Relaxed structures: ZnO/Cd0.1875Zn0.8125O on ZnO(0001)

Each layer is strained to the substrate's lattice, and an alloy is one quasirandom cell.

A superlattice of the two layers (Cd6O48Zn42), relaxed in r2SCAN:
96
Lattice="6.456 0 0 -3.228 5.5911 0 0 0 31.9712" pbc="T T T"
O 0 3.756 0.599
O 1.613 0.906 0.664
O 4.843 0.906 0.664
O 3.228 3.728 0.842
Zn 3.228 1.829 1.318
Zn 0 1.883 1.251
Zn -1.585 4.657 1.364
Zn 1.585 4.657 1.363
O 0 1.862 3.228
O 3.228 1.837 3.281
O -1.602 4.649 3.313
O 1.603 4.649 3.313
Zn 1.601 0.931 3.914
Zn 4.856 0.931 3.914
Zn 0.001 3.699 3.941
Zn 3.229 3.704 3.904
O 1.61 0.918 5.873
O 4.848 0.918 5.873
O 0.001 3.704 5.894
O 3.229 3.706 5.868
Zn 0.001 1.841 6.525
Zn 3.229 1.843 6.507
Zn -1.617 4.644 6.506
Zn 1.62 4.644 6.506
O 0.001 1.845 8.481
O 3.229 1.846 8.466
O -1.615 4.649 8.465
O 1.616 4.649 8.465
Zn 1.618 0.917 9.115
Zn 4.839 0.917 9.115
Zn 0.001 3.716 9.092
Zn 3.229 3.712 9.092
O 0 3.725 11.049
O 3.229 3.721 11.049
O 1.618 0.926 11.074
O 4.839 0.926 11.074
Zn 0 1.868 11.695
Zn 3.228 1.869 11.711
Zn -1.615 4.645 11.695
Zn 1.616 4.645 11.695
O -1.617 4.646 13.648
O 1.616 4.646 13.648
O 0 1.884 13.65
O 3.228 1.89 13.674
Zn 1.608 0.928 14.254
Zn 4.848 0.928 14.254
Zn 0 3.739 14.307
Zn 3.228 3.75 14.334
O 1.596 0.832 16.182
O 4.859 0.832 16.182
O 0 3.817 16.265
O 3.228 3.85 16.305
Zn -1.593 4.672 16.969
Zn 1.593 4.672 16.969
Cd 3.228 1.852 17.108
Cd -0.001 1.859 17.17
O -1.495 4.758 18.95
O 1.494 4.758 18.95
O 3.228 1.769 19.264
O 0 1.876 19.344
Zn 0 3.795 19.777
Cd 3.228 3.831 19.84
Zn 1.618 0.899 19.875
Zn 4.837 0.899 19.875
O 1.614 0.907 21.84
O 4.841 0.907 21.84
O 0 3.753 21.756
O 3.228 3.725 21.996
Zn 0 1.887 22.424
Zn 3.228 1.836 22.502
Zn -1.586 4.65 22.522
Zn 1.585 4.65 22.522
O -0.001 1.891 24.396
O 3.228 1.876 24.471
O -1.604 4.649 24.468
O 1.603 4.649 24.468
Zn 1.596 0.938 25.05
Zn 4.859 0.937 25.05
Zn -0.001 3.723 25.126
Zn 3.227 3.744 25.117
O 1.585 0.836 26.978
O 4.87 0.836 26.978
O -0.001 3.813 27.078
O 3.227 3.849 27.094
Zn -1.599 4.674 27.768
Zn 1.597 4.674 27.768
Cd 3.227 1.85 27.893
Cd -0.001 1.858 27.99
O -1.498 4.759 29.753
O 1.497 4.759 29.753
O 3.228 1.773 30.054
O 0 1.885 30.158
Zn 0 3.804 30.588
Cd 3.228 3.83 30.648
Zn 1.62 0.903 30.671
Zn 4.836 0.903 30.671

A superlattice of the two layers (Cd4O48Zn44), relaxed in r2SCAN:
96
Lattice="6.456 0 0 -3.228 5.5911 0 0 0 31.9712" pbc="T T T"
O 3.227 1.829 0.647
O 0 1.855 0.587
O -1.602 4.643 0.663
O 1.601 4.643 0.663
Zn 1.598 0.923 1.286
Zn 4.857 0.923 1.286
Zn -0.001 3.695 1.31
Zn 3.227 3.701 1.266
O 3.228 3.7 3.243
O 1.606 0.91 3.255
O 4.848 0.91 3.255
O -0.001 3.695 3.272
Zn -0.001 1.834 3.929
Zn 3.227 1.838 3.893
Zn -1.62 4.634 3.896
Zn 1.619 4.634 3.895
O 0 1.836 5.892
O 3.228 1.836 5.865
O -1.616 4.633 5.867
O 1.615 4.633 5.867
Zn 1.619 0.902 6.522
Zn 4.837 0.902 6.522
Zn 0 3.706 6.519
Zn 3.228 3.699 6.517
O 1.618 0.91 8.492
O 4.839 0.91 8.492
O 0 3.71 8.49
O 3.228 3.708 8.488
Zn 0 1.843 9.131
Zn 3.228 1.846 9.144
Zn -1.615 4.638 9.142
Zn 1.616 4.638 9.142
O 0.001 1.858 11.099
O 3.229 1.861 11.116
O -1.616 4.652 11.115
O 1.617 4.652 11.115
Zn 1.609 0.93 11.757
Zn 4.848 0.93 11.757
Zn 0.001 3.716 11.758
Zn 3.229 3.722 11.779
O 1.601 0.947 13.724
O 4.857 0.947 13.724
O 0.001 3.72 13.726
O 3.229 3.734 13.759
Zn 0.001 1.872 14.418
Zn 3.229 1.851 14.37
Zn -1.597 4.677 14.369
Zn 1.599 4.678 14.369
O 3.228 1.756 16.324
O -1.502 4.746 16.321
O 1.503 4.746 16.321
O 0 1.882 16.407
Zn 1.616 0.953 17.064
Zn 4.84 0.953 17.064
Zn 0 3.749 17.055
Cd 3.228 3.75 17.12
O 0 3.749 19.036
O 1.619 0.949 19.05
O 4.837 0.949 19.051
O 3.228 3.743 19.281
Zn 0 1.887 19.7
Zn 3.228 1.85 19.776
Zn -1.582 4.69 19.758
Zn 1.582 4.69 19.758
O 0 1.9 21.675
O 3.228 1.889 21.747
O -1.602 4.674 21.719
O 1.602 4.674 21.719
Zn 1.598 0.951 22.339
Zn 4.858 0.951 22.339
Zn 0 3.745 22.386
Zn 3.228 3.767 22.373
O 1.588 0.849 24.273
O 4.867 0.849 24.273
O 0 3.827 24.352
O 3.228 3.861 24.364
Zn -1.599 4.681 25.06
Zn 1.599 4.681 25.06
Cd 3.228 1.87 25.196
Cd 0 1.876 25.286
O -1.501 4.755 27.06
O 1.5 4.756 27.06
O 3.228 1.774 27.364
O 0 1.883 27.466
Zn 0 3.803 27.906
Zn 1.621 0.9 27.989
Zn 4.835 0.9 27.989
Cd 3.228 3.83 27.981
O 0 3.749 29.903
O 1.614 0.903 29.966
O 4.842 0.903 29.966
O 3.228 3.719 30.151
Zn 3.228 1.82 30.647
Zn 0 1.876 30.57
Zn -1.584 4.654 30.674
Zn 1.584 4.654 30.674
